Relaxed point defects in Sr2ScSbO6 (P21/c)

Each is one defect in a periodic cell, named by the atoms that it adds and removes. Nearby atoms may have rearranged, and its site needn't be the most stable one. Unless it was free, the lattice is the bulk crystal's, which may come from another functional.

One O vacancy (O47Sb8Sc8Sr16), relaxed in r2SCAN:
79
Lattice="-5.6927 5.6885 8.0357 11.3855 0 -16.0715 -5.7073 -5.6885 -8.0383" pbc="T T T"
O 4.369 -4.092 -19.828
Sr 5.693 -2.809 -18.11
O 2.443 -2.805 -17.991
O 4.08 -1.323 -16.28
Sb 2.814 -2.825 -16.05
O 1.547 -4.332 -15.811
O 7.038 -1.567 -15.808
O 1.31 -1.545 -15.711
O 3.181 -2.829 -14.107
Sr 0 -3.018 -14.028
Sr 2.863 -0.098 -14.009
Sr 8.418 -0.13 -14.041
O 5.391 0.041 -14
O 7.208 1.242 -12.272
O 1.259 -1.602 -12.215
Sb -0.063 0.004 -12.237
O 1.581 1.281 -12.215
Sb 5.683 -0.001 -12.039
O -1.245 -4.163 -11.809
O -1.625 -1.296 -11.786
O 4.152 -1.236 -11.802
O 4.456 1.536 -11.827
O 0.218 -0.016 -10.198
Sr -0.024 -2.69 -10.09
O 6.022 -0.032 -10.09
Sr -2.8 0.135 -10.078
Sr 2.771 0.097 -10.089
Sr 5.638 2.913 -10.061
O -3.262 -2.988 -9.957
O 2.594 2.904 -9.97
O -1.626 -1.339 -8.319
O -1.384 1.585 -8.293
O 4.346 1.585 -8.254
Sc -0.038 0 -8.108
O 4.126 4.389 -8.115
Sb -2.877 -2.854 -8.024
Sc 5.685 0.003 -8.048
Sb 2.847 2.851 -8.016
O 1.319 -1.578 -7.892
O 1.56 1.343 -7.882
O -4.379 -1.581 -7.79
O -4.15 -4.361 -7.66
O -2.503 -2.752 -6.083
Sr 2.798 -0.075 -6.058
O 3.125 2.824 -6.061
Sr -5.725 -2.823 -6.007
Sr -2.863 -0.088 -6.048
O -6.038 0.015 -5.969
O -0.312 0.033 -6.01
Sr 0.015 2.727 -6.037
O -4.172 1.215 -4.255
O 1.522 1.211 -4.256
O -4.468 -1.529 -4.239
O 1.203 4.138 -4.243
Sc -2.848 -2.836 -4.031
Sb -5.707 -0.006 -4.005
Sb -0.01 -0.001 -4.04
Sc -2.856 2.825 -4.015
Sc 2.823 2.831 -3.984
O -7.237 -1.236 -3.783
O -1.529 -1.22 -3.772
O -1.218 1.529 -3.788
O -5.388 -0.06 -2.051
O 0.314 -0.039 -2.043
Sr -8.501 0.085 -2.022
Sr -2.857 0.056 -1.991
Sr -0.07 2.969 -2.006
O -3.105 2.703 -1.935
O -7.06 1.575 -0.228
O -1.596 4.347 -0.25
Sc 0.04 0.009 -0.088
O -1.313 1.564 -0.066
Sc -5.716 0.001 -0.003
Sb -2.855 2.837 0.014
O -4.11 1.326 0.27
Sr -5.665 2.759 1.992
O -2.586 2.96 1.966
O -4.492 4.154 3.798
Sc -2.864 2.864 4.038
